Relaxed structures from a DFT study of O on B's site beside Cl on N's site in free-standing monolayer h-BN

They can include metastable forms and reference structures, such as a clean host or a free molecule. Learned potentials proposed many of the starting structures, and made any amorphous part.

A slab (B80ClN80O, charge -1), relaxed in r2SCAN+rVV10:
162
Lattice="22.4948 0 0 -11.2474 19.4811 0 0 0 16" pbc="T T F"
B 2.645 0.032 6.593
B 5.078 0.005 6.591
N 2.671 1.444 6.589
N 5.094 1.447 6.59
B 3.861 2.176 6.619
N -7.401 18.763 6.581
N -4.938 18.756 6.631
B 7.548 0 6.674
O 0.48 0.781 6.668
N 7.556 1.446 6.677
B 1.347 1.915 6.709
B 6.317 2.173 6.652
B 8.79 2.173 6.748
N 3.777 3.599 6.693
N 6.281 3.616 6.702
B 5.018 4.327 6.727
N -6.239 16.607 6.699
N -3.733 16.587 6.722
B -7.492 17.343 6.681
B -4.98 17.315 6.678
B -2.482 17.307 6.747
N -2.463 18.752 6.728
N -9.913 19.001 6.67
N 10.029 1.445 6.797
N 1.202 3.417 6.829
N 8.774 3.619 6.777
B 2.463 4.215 6.779
B 7.522 4.341 6.761
B 10.016 4.344 6.843
N 2.476 5.682 6.835
N 5.004 5.762 6.791
N 7.51 5.783 6.809
B 3.727 6.437 6.828
B 6.252 6.494 6.82
N -1.256 12.239 6.849
N -3.756 12.258 6.837
B -5.006 12.995 6.824
B -2.503 12.971 6.827
N -5.003 14.437 6.78
N -2.499 14.415 6.797
N -7.526 14.496 6.814
B -3.747 15.145 6.765
B -1.248 15.135 6.817
B -6.255 15.173 6.765
B -8.787 15.263 6.836
N -1.24 16.58 6.8
N -8.797 16.728 6.779
B -1.221 19.479 6.791
N 12.508 1.443 6.944
B 11.27 2.171 6.875
N 11.262 3.618 6.887
N 10.008 5.79 6.868
B 1.23 6.409 6.887
B 8.757 6.512 6.853
B 11.254 6.517 6.914
N -1.254 7.882 6.934
N 1.236 7.87 6.878
N 3.733 7.89 6.861
N 6.247 7.935 6.864
N 8.751 7.956 6.885
N 11.249 7.964 6.921
B -2.501 8.624 6.929
B -0.008 8.605 6.896
B 2.482 8.608 6.875
B 4.983 8.633 6.878
B 7.496 8.67 6.891
B 9.999 8.689 6.912
B 12.496 8.693 6.937
N -5.009 10.106 6.904
N -2.506 10.074 6.885
N -0.009 10.057 6.879
N 2.486 10.059 6.89
N 4.986 10.079 6.912
N 7.495 10.112 6.928
N 9.997 10.134 6.933
N 12.492 10.14 6.928
N 14.986 10.131 6.92
B -6.259 10.848 6.894
B -3.754 10.812 6.875
B -1.255 10.791 6.87
B 1.239 10.785 6.885
B 3.734 10.795 6.915
B 6.236 10.819 6.942
B 11.242 10.873 6.936
B 13.737 10.87 6.913
N 1.24 12.233 6.89
N 3.735 12.24 6.946
N -6.266 12.296 6.854
N 11.241 12.319 6.948
N 13.731 12.32 6.89
B -7.519 13.045 6.854
B -0.006 12.961 6.865
B 2.488 12.962 6.929
B 12.482 13.065 6.914
N -0.004 14.407 6.859
N 12.476 14.517 6.905
B 1.245 15.132 6.91
N 1.247 16.577 6.918
B 0.008 17.304 6.856
B -10.102 17.518 6.871
N 0.016 18.751 6.855
B 1.261 19.477 6.938
B 13.754 2.167 7.033
N 13.748 3.615 7.025
B 12.507 4.342 6.955
N -0.009 5.668 6.97
N 12.5 5.79 6.952
N 14.992 5.784 7.044
B -1.25 6.425 6.999
B 13.748 6.513 6.986
B 16.244 6.499 7.045
B 18.742 6.471 7.048
N -3.756 7.92 6.969
N 16.239 7.947 6.983
N 13.743 7.961 6.961
B 14.992 8.682 6.956
B 17.492 8.658 6.953
B 8.744 10.855 6.95
N 6.236 12.26 6.987
N 8.744 12.296 6.993
B 4.984 12.976 6.994
B 7.485 13.004 7.025
B 9.991 13.051 7.001
N 2.487 14.407 6.953
N 4.979 14.416 7.05
B 3.735 15.137 7.026
B 11.227 15.271 7.014
B 2.494 17.304 7.003
N 2.496 18.75 7.018
N 14.989 1.441 7.13
B -0.018 4.195 7.089
B 14.997 4.335 7.087
N -2.509 5.732 7.074
N 17.487 5.767 7.104
N 7.478 14.437 7.1
N 9.991 14.49 7.064
B 6.229 15.154 7.129
N 3.731 16.579 7.07
N 11.215 16.719 7.085
B 3.744 19.474 7.128
B 16.24 2.159 7.234
N 16.234 3.609 7.19
B 17.489 4.32 7.221
B 8.724 15.195 7.153
N 6.216 16.587 7.233
B 4.98 17.308 7.185
N 4.974 18.75 7.234
B 19.981 4.293 7.278
N 8.707 16.606 7.311
N 17.467 1.438 7.385
N -1.272 3.559 7.434
N 18.723 3.598 7.367
B 7.469 17.325 7.373
B 6.23 19.467 7.394
B 18.721 2.144 7.527
B 9.942 17.421 7.471
N 7.449 18.755 7.533
B 8.754 19.421 7.818
N 19.927 1.448 7.86
N 9.932 18.719 7.915
B 21.074 2.259 8.089
Cl -0.272 1.905 9.419

A slab (B80ClN80O, charge -1), relaxed in HSE06:
162
Lattice="22.4557 0 0 -11.2278 19.4472 0 0 0 16" pbc="T T F"
B 2.645 0.029 6.54
B 5.073 0.002 6.498
N 2.667 1.44 6.501
N 5.088 1.444 6.486
B 3.857 2.172 6.537
N -7.385 18.726 6.502
B 7.538 -0.002 6.616
N 7.546 1.443 6.615
B 6.308 2.169 6.579
B -4.969 17.283 6.644
N -4.926 18.721 6.559
B 1.354 1.902 6.727
B 8.776 2.168 6.715
N 3.77 3.59 6.663
N 6.272 3.609 6.656
B 5.009 4.317 6.705
B 7.51 4.332 6.739
N -6.227 16.577 6.685
N -3.725 16.557 6.71
B -7.478 17.312 6.66
B -2.476 17.275 6.736
N -2.456 18.718 6.699
N -9.889 18.98 6.711
O 0.51 0.757 6.757
N 10.013 1.441 6.784
N 8.76 3.612 6.755
B 2.458 4.2 6.799
B 10 4.336 6.845
N 4.996 5.749 6.804
N 7.498 5.772 6.812
B 6.241 6.48 6.838
N -4.993 14.411 6.808
N -2.494 14.388 6.828
B -6.243 15.147 6.785
B -3.739 15.118 6.781
B -1.245 15.106 6.846
N -1.237 16.549 6.814
N -8.78 16.704 6.806
B -1.217 19.444 6.781
B 11.251 2.166 6.884
N 1.203 3.399 6.876
N 11.242 3.612 6.9
N 2.473 5.664 6.875
N 9.991 5.78 6.882
B 1.229 6.392 6.943
B 3.721 6.421 6.862
B 8.742 6.5 6.87
B 11.235 6.506 6.943
N 1.235 7.85 6.94
N 3.728 7.872 6.911
N 6.237 7.918 6.901
N 8.737 7.941 6.918
B 2.479 8.588 6.934
B 4.975 8.615 6.927
B 7.484 8.654 6.932
N -0.007 10.036 6.941
N -2.5 10.054 6.946
B -3.746 10.792 6.933
B -1.251 10.769 6.929
B 1.238 10.762 6.947
N -3.749 12.235 6.887
N -1.253 12.215 6.902
N 1.238 12.208 6.948
N -6.254 12.275 6.907
N 13.708 12.301 6.948
B -2.497 12.946 6.872
B -0.005 12.935 6.917
B -7.504 13.024 6.905
B -4.996 12.972 6.869
N -0.003 14.379 6.903
N -7.512 14.473 6.854
B -8.769 15.241 6.88
B 0.008 17.273 6.878
B -10.077 17.497 6.918
N 0.016 18.717 6.869
N 12.486 1.44 6.97
B 12.485 4.335 6.984
N -0.007 5.65 7.032
N 12.479 5.78 6.987
B 13.724 6.502 7.032
N -3.749 7.904 7.03
N -1.251 7.864 6.997
N 13.72 7.948 7.011
N 16.211 7.933 7.041
N 11.23 7.95 6.96
B -2.495 8.606 6.991
B -0.006 8.585 6.959
B 17.462 8.642 7.013
B 9.982 8.674 6.953
B 12.475 8.679 6.984
B 14.967 8.668 7.011
N 2.483 10.037 6.952
N -5 10.088 6.963
N 4.979 10.059 6.969
N 7.483 10.094 6.979
N 9.98 10.117 6.982
N 12.471 10.124 6.981
N 14.961 10.114 6.978
B -6.247 10.829 6.951
B 3.728 10.773 6.976
B 6.226 10.799 6.998
B 8.73 10.836 7.003
B 11.224 10.856 6.99
B 13.715 10.853 6.97
N 3.729 12.216 7.007
N 6.226 12.238 7.048
N 11.224 12.3 7.007
B 2.484 12.937 6.988
B 12.462 13.047 6.974
N 2.483 14.379 7.009
N 12.457 14.497 6.965
B 1.243 15.104 6.956
N 1.245 16.547 6.958
B 2.489 17.273 7.05
B 1.258 19.442 6.966
B 13.729 2.162 7.072
N 13.723 3.608 7.065
B 14.97 4.327 7.135
N -2.504 5.72 7.137
N 14.966 5.774 7.095
B -1.246 6.409 7.062
B 16.215 6.487 7.101
B 18.71 6.458 7.11
N 8.731 12.276 7.052
B 4.976 12.951 7.056
B 7.473 12.982 7.086
B 9.975 13.031 7.061
N 4.971 14.389 7.111
N 9.977 14.469 7.127
B 3.729 15.109 7.084
B 11.211 15.252 7.077
N 3.723 16.548 7.126
N 11.201 16.699 7.149
N 2.49 18.716 7.062
N 14.96 1.438 7.18
N 16.204 3.602 7.244
B -0.015 4.178 7.152
N 17.456 5.757 7.163
N 7.466 14.412 7.163
B 6.219 15.127 7.192
B 8.711 15.17 7.216
B 4.97 17.276 7.244
B 3.736 19.439 7.179
B 16.209 2.154 7.289
B 17.457 4.312 7.279
B 19.946 4.284 7.343
N 6.204 16.557 7.295
N 4.963 18.717 7.291
N 17.433 1.435 7.444
N 18.69 3.591 7.429
N 8.693 16.578 7.375
B 7.456 17.294 7.437
N -1.27 3.551 7.504
B 9.925 17.392 7.537
B 6.216 19.432 7.454
B 18.685 2.14 7.591
N 7.432 18.721 7.598
N 19.886 1.446 7.931
B 8.732 19.387 7.886
N 9.908 18.687 7.985
B 21.027 2.259 8.169
Cl -0.301 1.918 9.514

A slab (B80ClN80O, charge -2, net moment 1 μB), relaxed in r2SCAN+rVV10:
162
Lattice="22.4948 0 0 -11.2474 19.4811 0 0 0 16" pbc="T T F"
O 11.249 19.254 6.394
N 11.249 16.511 6.801
B 10.019 17.245 6.905
B 12.471 17.244 6.937
N -10.054 18.665 6.934
N 10.045 18.661 6.899
N 9.997 14.383 7.03
B 11.248 15.091 6.952
B 20.134 0.032 7.12
N 11.249 12.228 7.141
B 9.998 12.95 7.115
B 12.499 12.95 7.136
N 12.499 14.384 7.055
B 8.757 15.123 7.084
B 13.736 15.123 7.13
N -8.771 16.562 7.122
N 8.767 16.558 7.068
B 7.547 17.324 7.146
B 2.349 0.026 7.151
B 17.591 0.003 7.234
N 20.205 1.449 7.247
N 2.283 1.465 7.233
N 9.997 10.072 7.231
B 8.747 10.798 7.224
B 11.25 10.79 7.208
N 8.747 12.238 7.177
N 13.75 12.238 7.216
N 6.251 12.261 7.245
B 7.502 12.973 7.193
B 14.993 12.973 7.246
N -7.507 14.415 7.219
N 5.013 14.441 7.247
N 7.505 14.413 7.162
B 6.269 15.159 7.202
N 6.284 16.601 7.196
B -7.553 17.325 7.21
B 5.038 17.329 7.236
N -7.608 18.771 7.234
N 5.061 18.768 7.247
N 7.598 18.764 7.172
B 4.901 0.005 7.274
B 7.444 0.003 7.295
B 9.98 0.002 7.295
B 12.514 0.002 7.287
B 15.049 0.001 7.27
N 4.887 1.446 7.273
N 7.441 1.443 7.291
N 9.98 1.442 7.295
N 12.515 1.441 7.293
N 15.054 1.441 7.287
N 17.608 1.441 7.269
B 16.337 2.15 7.303
B 18.919 2.146 7.321
B 0.96 2.234 7.323
B 3.591 2.159 7.278
B 6.164 2.154 7.288
B 8.711 2.153 7.295
B 11.249 2.153 7.297
B 13.788 2.152 7.3
N 3.689 3.606 7.315
N 6.203 3.597 7.297
N 8.725 3.595 7.297
N 11.249 3.594 7.303
N 13.774 3.593 7.317
N 16.298 3.593 7.348
B 4.947 4.316 7.315
B 7.465 4.311 7.299
B 9.988 4.308 7.301
B 12.513 4.307 7.314
B 15.039 4.306 7.343
N 4.975 5.767 7.329
N 7.48 5.755 7.303
N 9.993 5.751 7.3
N 12.508 5.75 7.318
B 6.228 6.48 7.314
B 8.737 6.47 7.296
B 11.251 6.467 7.302
B 13.765 6.468 7.336
N 6.239 7.927 7.31
N 8.742 7.914 7.284
N 11.25 7.91 7.286
N 13.757 7.913 7.325
B 7.492 8.641 7.286
B 9.997 8.63 7.268
B 12.504 8.629 7.289
B 15.009 8.638 7.343
B 4.994 8.662 7.327
N 4.998 10.107 7.311
N 7.495 10.084 7.262
N 12.502 10.072 7.252
N 15.003 10.083 7.316
B -6.247 10.817 7.334
B 3.753 10.841 7.327
B 6.249 10.818 7.272
B 13.752 10.797 7.262
N -6.251 12.262 7.305
N 1.252 12.296 7.35
N 3.754 12.284 7.305
B -5.009 12.998 7.324
B 2.505 13.011 7.318
B 5.007 12.998 7.265
N -5.016 14.443 7.307
N -2.511 14.454 7.335
N -0.002 14.457 7.328
N 2.508 14.453 7.298
B -6.272 15.16 7.265
B -3.768 15.17 7.318
B -1.258 15.174 7.325
B 1.255 15.174 7.307
B 3.765 15.169 7.268
N -6.289 16.606 7.264
N -3.778 16.613 7.308
N -1.261 16.616 7.31
N 1.257 16.615 7.293
N 3.774 16.611 7.26
B -5.042 17.33 7.291
B -2.523 17.331 7.307
B -0.001 17.331 7.298
B 2.52 17.33 7.277
N -5.066 18.772 7.292
N -2.532 18.772 7.299
N -0.002 18.771 7.292
N 2.528 18.77 7.276
N 18.814 3.596 7.434
N 1.212 3.667 7.389
B 17.561 4.306 7.407
B 2.456 4.351 7.366
N 2.486 5.803 7.391
N 15.02 5.753 7.361
N 17.526 5.761 7.43
B 1.248 6.541 7.435
B 3.733 6.506 7.361
B 16.275 6.474 7.393
N 16.26 7.924 7.385
N -3.741 7.951 7.443
N 1.252 7.984 7.423
N 3.745 7.954 7.359
B -4.99 8.658 7.404
B -2.5 8.686 7.446
B 0 8.696 7.437
B 2.5 8.688 7.383
N -4.997 10.106 7.379
N -2.502 10.131 7.416
N 0 10.14 7.409
N 2.502 10.131 7.364
B -3.753 10.84 7.386
B -1.252 10.853 7.401
B 1.251 10.853 7.375
N -3.756 12.285 7.359
N -1.253 12.296 7.372
B -2.507 13.011 7.357
B -0.001 13.015 7.351
B -2.44 4.334 7.513
B -0.009 4.413 7.493
N -2.48 5.798 7.497
N 0.003 5.85 7.485
B -3.726 6.498 7.459
B -1.249 6.539 7.493
N -1.25 7.984 7.468
B -0.921 2.179 7.632
N -1.199 3.665 7.567
Cl -0.651 1.68 9.606

A slab (B80ClN80O, net moment 1 μB), relaxed in r2SCAN+rVV10:
162
Lattice="22.4948 0 0 -11.2474 19.4811 0 0 0 16" pbc="T T F"
N 9.895 18.632 6.798
B 12.499 0.001 6.94
B 15.004 0 6.925
B 17.508 -0.001 6.928
B 20.018 -0.001 6.904
N 15.007 1.443 6.913
N 17.519 1.443 6.901
N 20.044 1.445 6.915
B 13.753 2.163 6.937
B 16.262 2.162 6.907
B 18.777 2.16 6.913
N 16.255 3.606 6.914
N 18.76 3.606 6.922
B 15.002 4.326 6.943
B 17.505 4.326 6.921
N 17.501 5.771 6.935
B -1.252 15.156 6.946
N -1.253 16.599 6.946
N 1.251 16.598 6.942
B -0.001 17.319 6.942
B 2.503 17.318 6.947
N -0.002 18.762 6.949
N 2.503 18.761 6.929
N 5.008 18.759 6.942
B 9.993 0.001 6.99
N 9.993 1.444 7.022
N 12.499 1.443 6.952
O 0.014 1.545 6.968
B -1.207 2.186 6.952
B 11.246 2.163 7
N -1.241 3.625 6.991
N 11.247 3.606 7.033
N 13.751 3.606 6.956
B -2.494 4.338 6.958
B 12.499 4.326 7.009
N -2.496 5.78 6.967
N 12.498 5.769 7.044
N 15 5.77 6.967
B -3.747 6.498 6.951
B -1.248 6.503 7.008
B 13.749 6.49 7.021
B 16.249 6.492 6.959
N -3.748 7.94 6.958
N -1.249 7.945 7
N 16.247 7.935 6.982
B -4.999 8.66 6.973
B -2.5 8.664 6.972
B 0.001 8.666 7.035
B 14.997 8.656 7.031
N -5 10.103 6.986
N -2.5 10.106 6.966
N 0 10.108 7.012
B -6.25 10.822 7.03
B -3.751 10.826 6.972
B -1.25 10.828 6.977
B 1.251 10.828 7.04
N -6.251 12.266 7.048
N -3.752 12.269 6.972
N -1.251 12.271 6.96
N 1.25 12.271 7.01
B -5.002 12.989 7.01
B -2.502 12.992 6.958
B 0 12.992 6.971
B 2.501 12.991 7.036
N -5.003 14.433 7.021
N -2.503 14.435 6.954
N -0.001 14.435 6.95
N 2.501 14.434 7.002
B -3.754 15.155 6.989
B 1.251 15.155 6.961
B 3.753 15.154 7.025
N -3.756 16.599 7.003
N 3.754 16.597 6.982
B -2.505 17.32 6.98
B 5.007 17.316 6.992
N -2.507 18.763 7.006
N 7.506 18.755 6.954
B 7.488 0.001 7.071
N 7.486 1.443 7.117
B 8.74 2.163 7.088
N 8.743 3.605 7.126
B 0.004 4.347 7.07
B 9.996 4.325 7.097
N 0.002 5.785 7.064
N 9.997 5.768 7.132
B 1.251 6.504 7.12
B 11.248 6.489 7.107
N 1.25 7.945 7.095
N 11.248 7.932 7.146
N 13.748 7.933 7.056
B 2.5 8.664 7.128
B 12.498 8.653 7.123
N 2.5 10.106 7.099
N 14.996 10.099 7.062
B 3.75 10.826 7.128
B 13.747 10.819 7.134
N 3.75 12.269 7.099
B 5 12.989 7.132
B 14.995 12.984 7.122
N -7.5 14.427 7.146
N 5.001 14.432 7.095
B -6.253 15.152 7.096
B 6.252 15.152 7.128
N -6.253 16.596 7.132
N 6.256 16.594 7.062
B -5.006 17.319 7.073
B 7.51 17.313 7.063
N -5.012 18.762 7.098
B 4.985 0 7.198
B 1.218 2.18 7.193
B 6.233 2.162 7.196
N 1.248 3.621 7.17
N 6.24 3.605 7.217
B 2.496 4.338 7.22
B 4.991 4.325 7.239
B 7.493 4.325 7.183
N 2.497 5.779 7.191
N 4.994 5.77 7.23
N 7.495 5.768 7.203
B 3.748 6.498 7.206
B 6.246 6.491 7.221
B 8.747 6.489 7.182
N 3.748 7.94 7.182
N 6.247 7.935 7.221
N 8.747 7.932 7.207
B 4.999 8.66 7.198
B 7.498 8.655 7.223
B 9.998 8.653 7.196
N 4.998 10.102 7.182
N 7.498 10.098 7.233
N 9.998 10.096 7.232
N 12.498 10.096 7.167
B 6.249 10.822 7.206
B 8.749 10.819 7.247
B 11.249 10.817 7.228
N 6.248 12.265 7.195
N 13.747 12.262 7.176
B 7.498 12.984 7.231
N 7.498 14.426 7.216
N 8.75 16.58 7.195
B 10.023 17.29 7.217
N 4.977 1.443 7.252
B 3.719 2.16 7.309
N 3.737 3.604 7.262
N 8.749 12.262 7.266
N 11.249 12.259 7.279
B 10 12.982 7.294
B 12.498 12.981 7.266
N 10.001 14.425 7.328
N 12.499 14.423 7.339
B 8.749 15.142 7.259
B 13.748 15.142 7.262
N -8.742 16.584 7.333
B -7.498 17.312 7.261
N -7.51 18.758 7.288
N 2.453 1.437 7.404
B 11.25 15.146 7.401
N 11.256 16.591 7.507
B 2.512 0 7.566
B -9.976 17.274 7.62
N -9.846 18.662 8.006
Cl -10.92 19.266 9.202

A slab (B80ClN80O, net moment 1 μB), relaxed in HSE06:
162
Lattice="22.4557 0 0 -11.2278 19.4472 0 0 0 16" pbc="T T F"
N 9.872 18.598 6.783
B 12.477 0 6.948
B 14.977 0 6.924
B 17.476 -0.001 6.916
B 19.978 0.001 6.887
N 14.981 1.44 6.911
N 17.488 1.44 6.891
N 20.009 1.443 6.901
B -1.205 2.184 6.945
B 13.729 2.159 6.936
B 16.234 2.159 6.9
B 18.744 2.157 6.9
N 16.227 3.6 6.906
N 18.727 3.6 6.911
B -2.49 4.331 6.946
B 14.976 4.319 6.936
B 17.475 4.319 6.912
N 17.471 5.761 6.927
B -3.741 6.487 6.942
N 2.499 18.728 6.936
N 4.998 18.727 6.935
N 7.491 18.723 6.938
B 9.977 0.001 7.002
N 9.976 1.441 7.026
N 12.478 1.441 6.955
O 0.013 1.546 6.976
B 11.227 2.159 7
N -1.239 3.62 6.979
N 11.227 3.599 7.025
N 13.727 3.599 6.95
B 12.477 4.318 7
N -2.492 5.77 6.956
N 12.477 5.759 7.03
N 14.974 5.759 6.958
B -1.246 6.492 6.997
B 13.725 6.479 7.009
B 16.221 6.481 6.95
N -3.742 7.927 6.952
N -1.246 7.931 6.993
N 13.724 7.919 7.043
N 16.219 7.922 6.973
B -4.99 8.645 6.967
B -2.495 8.649 6.968
B 14.971 8.641 7.022
B 0.001 8.65 7.028
N -4.99 10.085 6.983
N -2.495 10.089 6.968
N 0.001 10.09 7.01
B -6.238 10.803 7.028
B -3.743 10.807 6.975
B -1.247 10.809 6.981
B 1.249 10.809 7.037
N -3.744 12.248 6.982
N -1.248 12.249 6.971
N 1.249 12.249 7.013
B -4.992 12.966 7.021
B -2.496 12.969 6.973
B 0.001 12.969 6.981
B 2.497 12.968 7.034
N -4.993 14.407 7.038
N -2.497 14.409 6.976
N 0 14.409 6.967
N 2.497 14.408 7.005
B -3.746 15.128 7.011
B -1.249 15.129 6.967
B 1.249 15.129 6.973
B 3.746 15.127 7.021
N -3.747 16.569 7.027
N -1.25 16.57 6.969
N 1.249 16.569 6.956
N 3.748 16.567 6.981
N 6.245 16.564 7.044
B -2.499 17.289 7.003
B 0 17.289 6.959
B 2.499 17.288 6.955
B 4.998 17.286 6.983
B 7.496 17.282 7.043
N -2.502 18.73 7.024
N -0.001 18.729 6.963
B 7.476 0.001 7.083
N 7.473 1.44 7.121
B 8.726 2.159 7.087
N 8.729 3.599 7.117
B 0.004 4.34 7.057
B 9.979 4.318 7.085
N 0.003 5.776 7.051
N 9.98 5.758 7.114
B 1.25 6.492 7.105
B 11.229 6.478 7.089
N 1.249 7.931 7.082
N 11.229 7.918 7.125
B 2.497 8.649 7.113
B 12.477 8.638 7.105
N 2.496 10.088 7.088
N 12.477 10.079 7.148
N 14.971 10.081 7.054
B 3.744 10.807 7.114
B 13.724 10.8 7.122
N -6.238 12.244 7.051
N 3.744 12.247 7.087
B 4.992 12.966 7.116
B 14.97 12.961 7.12
N -7.485 14.401 7.148
N 4.993 14.406 7.081
B -6.24 15.125 7.108
B 6.242 15.125 7.107
N -6.24 16.566 7.146
B -4.995 17.288 7.092
N -5.001 18.729 7.113
B 4.978 0 7.205
B 1.216 2.177 7.189
B 6.223 2.158 7.193
N 1.246 3.615 7.157
N 3.73 3.597 7.249
N 6.23 3.598 7.206
B 2.493 4.33 7.205
B 4.982 4.317 7.224
B 7.48 4.318 7.17
N 2.494 5.769 7.173
N 4.986 5.759 7.21
N 7.483 5.758 7.183
B 3.742 6.486 7.187
B 6.235 6.479 7.2
B 8.732 6.478 7.161
N 3.742 7.926 7.163
N 6.237 7.92 7.198
N 8.733 7.918 7.183
B 4.991 8.644 7.177
B 7.485 8.64 7.198
B 9.981 8.638 7.172
N 4.99 10.084 7.161
N 7.486 10.081 7.206
N 9.981 10.078 7.205
B 6.238 10.803 7.183
B 8.734 10.8 7.219
B 11.229 10.798 7.204
N 6.238 12.243 7.172
N 8.734 12.24 7.237
N 13.724 12.24 7.165
B 7.486 12.96 7.205
B 12.477 12.958 7.248
N 7.485 14.4 7.19
B 8.734 15.115 7.233
N 8.735 16.55 7.171
B 10.004 17.256 7.195
N 4.969 1.44 7.251
B 3.712 2.154 7.303
N 11.23 12.238 7.254
B 9.983 12.96 7.267
N 9.984 14.4 7.301
N 12.478 14.398 7.321
B 13.725 15.116 7.255
N -8.725 16.554 7.33
B -7.484 17.282 7.268
N -7.495 18.725 7.295
N 2.449 1.433 7.402
B 11.231 15.12 7.378
N 11.238 16.562 7.485
B -9.956 17.244 7.614
B -8.719 19.444 7.571
N -9.828 18.627 8.016
Cl -10.879 19.212 9.217

A slab (B80ClN80O, charge +1, net moment 2 μB), relaxed in HSE06:
162
Lattice="22.4557 0 0 -11.2278 19.4472 0 0 0 16" pbc="T T F"
B 5.095 0.014 6.71
B 7.546 0.005 6.693
N 5.082 1.447 6.729
N 7.541 1.447 6.702
B 6.317 2.179 6.725
B 8.779 2.175 6.74
N -6.231 16.578 6.726
N -3.728 16.56 6.722
B -7.46 17.299 6.748
B -4.96 17.285 6.704
B -2.472 17.279 6.738
N -7.383 18.733 6.735
N -4.927 18.726 6.682
N -2.457 18.722 6.717
B 2.697 0.048 6.8
B 10.013 0.002 6.767
O 0.502 0.568 6.805
N 2.661 1.442 6.843
N 10.011 1.445 6.767
B 3.873 2.186 6.799
B 11.249 2.172 6.835
N 3.771 3.595 6.824
N 6.27 3.612 6.762
N 8.758 3.615 6.768
N 11.24 3.614 6.843
B 5.021 4.33 6.809
B 7.515 4.339 6.781
B 10 4.34 6.813
N 7.497 5.775 6.824
N 9.989 5.781 6.838
B 8.743 6.501 6.845
N -3.751 12.237 6.84
N -6.256 12.27 6.843
B -2.498 12.948 6.834
B -7.502 13.003 6.843
B -4.996 12.966 6.818
N -4.997 14.411 6.775
N -2.496 14.392 6.796
N -7.512 14.46 6.813
B -6.239 15.134 6.768
B -3.737 15.117 6.761
B -1.244 15.11 6.818
B -8.76 15.196 6.844
N -1.238 16.553 6.791
N -8.776 16.679 6.813
B 0.009 17.277 6.847
N 0.016 18.72 6.832
N -9.896 18.971 6.826
B 12.483 0 6.916
N 12.484 1.443 6.908
B 1.385 1.981 6.914
B 2.477 4.232 6.894
B 12.48 4.338 6.906
N 2.472 5.675 6.922
N 4.996 5.755 6.853
N 12.476 5.781 6.903
B 3.728 6.437 6.899
B 6.246 6.487 6.857
B 11.232 6.505 6.873
B 13.719 6.502 6.942
N 1.234 7.858 6.948
N 3.728 7.879 6.925
N 6.236 7.922 6.899
N 8.735 7.941 6.88
N 11.227 7.948 6.886
N 13.716 7.946 6.921
B 2.48 8.599 6.94
B 4.978 8.621 6.928
B 7.484 8.653 6.908
B 9.98 8.668 6.893
B 12.471 8.671 6.9
B 14.962 8.664 6.928
N -0.009 10.042 6.928
N 2.483 10.043 6.949
N -5.003 10.089 6.903
N -2.503 10.059 6.913
N 7.481 10.093 6.948
N 9.977 10.112 6.92
N 12.468 10.118 6.898
N 14.958 10.11 6.897
B -6.249 10.822 6.881
B -3.749 10.794 6.885
B -1.253 10.776 6.903
B 1.237 10.77 6.935
B 11.221 10.838 6.915
B 13.712 10.838 6.889
N -1.254 12.22 6.871
N 1.239 12.214 6.931
N 11.22 12.29 6.934
N 13.706 12.29 6.873
B -0.005 12.94 6.891
B 12.461 13.015 6.902
N -0.003 14.384 6.874
N 12.454 14.48 6.904
B 1.242 15.108 6.929
N 1.246 16.552 6.925
B -10.041 17.392 6.91
B 13.721 2.169 6.999
N 1.195 3.414 6.96
N 13.72 3.611 6.98
B 14.959 4.334 7.047
N 14.961 5.775 7.005
B 1.229 6.412 6.965
B 16.206 6.493 7.023
N -3.754 7.91 6.99
N -1.254 7.873 6.99
N 16.207 7.934 6.966
B -2.501 8.616 6.965
B -0.009 8.598 6.955
B 17.456 8.646 6.954
N 4.979 10.063 6.961
B 3.729 10.778 6.969
B 6.226 10.797 6.978
B 8.727 10.824 6.955
N 3.731 12.221 6.996
N 6.227 12.24 7.025
N 8.728 12.27 7.003
B 2.484 12.941 6.972
B 4.975 12.952 7.039
B 9.971 13.002 6.997
N 2.485 14.385 6.988
B 11.207 15.194 7.008
B 2.486 17.278 7.016
N 2.49 18.721 7.016
B 14.951 0 7.13
N 14.957 1.443 7.114
N -2.511 5.732 7.123
N -0.011 5.665 7.051
N 17.45 5.762 7.1
B -1.256 6.43 7.062
B 18.698 6.472 7.07
B 7.47 12.97 7.051
N 4.975 14.394 7.094
N 7.469 14.412 7.131
N 9.973 14.456 7.063
B 3.727 15.112 7.064
N 3.726 16.554 7.102
N 11.203 16.677 7.076
B 16.191 2.168 7.215
N 16.199 3.607 7.161
B -0.032 4.221 7.185
B 17.439 4.327 7.206
B 6.214 15.123 7.167
B 8.706 15.141 7.169
B 4.961 17.28 7.218
B 19.925 4.31 7.314
N 6.209 16.563 7.269
N 8.695 16.574 7.327
N 4.959 18.723 7.258
B 17.413 0.002 7.411
N 17.427 1.443 7.378
N 18.679 3.6 7.363
B 7.44 17.29 7.401
B 9.931 17.308 7.413
B 18.655 2.167 7.502
N -1.283 3.572 7.505
N 7.422 18.728 7.558
B 19.872 0.013 7.787
N 19.885 1.458 7.82
N 9.773 18.612 7.921
B 21.022 2.273 8.092
Cl -0.236 1.749 9.318
